Relaxed point defects in NbSbOs (F-43m)

Each is one defect in a periodic cell, named by the atoms that it adds and removes. Nearby atoms may have rearranged, and its site needn't be the most stable one. Unless it was free, the lattice is the bulk crystal's, which may come from another functional.

One Nb vacancy (Nb19Os20Sb20, net moment 1 μB), relaxed in r2SCAN:
59
Lattice="-3.1 6.2001 9.3001 9.3001 6.2001 3.1 3.1 6.2001 -9.3001" pbc="T T T"
Os 4.648 7.753 -7.784
Sb 3.092 6.204 -6.23
Sb 6.182 9.283 -6.22
Os 1.554 7.766 -4.643
Os 10.806 10.811 -4.609
Nb 3.102 6.218 -3.113
Sb 6.193 6.205 -3.097
Sb 3.086 9.319 -3.085
Nb 6.191 9.297 -3.099
Sb 9.283 9.289 -3.094
Sb 6.201 12.389 -3.101
Nb 9.306 12.395 -3.103
Os 1.559 4.656 -1.564
Os 1.553 10.879 -1.552
Os 4.647 7.765 -1.544
Os 7.743 10.837 -1.536
Nb 3.09 3.095 -0.033
Sb 3.1 6.204 -0.003
Nb 6.208 6.186 0.017
Nb 3.09 9.313 0.017
Sb 6.215 9.281 0.017
Nb 9.326 9.296 0.005
Sb 3.121 12.398 0
Nb 6.202 12.391 0.001
Sb 9.298 12.406 -0.004
Nb 9.282 15.519 0.019
Os 4.64 4.642 1.548
Os 1.551 7.753 1.546
Os 7.75 13.953 1.548
Os 7.774 7.751 1.554
Os 4.655 10.831 1.553
Nb -0.019 3.09 3.09
Sb 0.002 6.2 3.098
Nb 3.104 6.19 3.096
Sb 6.222 6.191 3.101
Nb 0 9.314 3.083
Sb 3.105 9.286 3.106
Nb 6.216 9.28 3.122
Sb 9.299 9.328 3.098
Nb 3.085 12.385 3.079
Sb 6.195 12.401 3.098
Nb 9.3 12.414 3.097
Nb 6.197 15.504 3.1
Sb 9.295 15.531 3.102
Os 1.544 4.634 4.646
Os -1.548 7.755 4.649
Os 1.559 10.861 4.635
Os 4.633 13.949 4.643
Os 4.655 7.744 4.655
Os 7.736 10.848 4.659
Nb -0.005 6.225 6.2
Sb 0.012 9.317 6.179
Nb 3.099 9.3 6.193
Sb 6.188 9.303 6.216
Nb 6.192 12.405 6.202
Os 1.547 7.753 7.733
Os 4.634 10.85 7.762
Sb 3.086 9.288 9.301
Sb 6.198 12.402 9.287
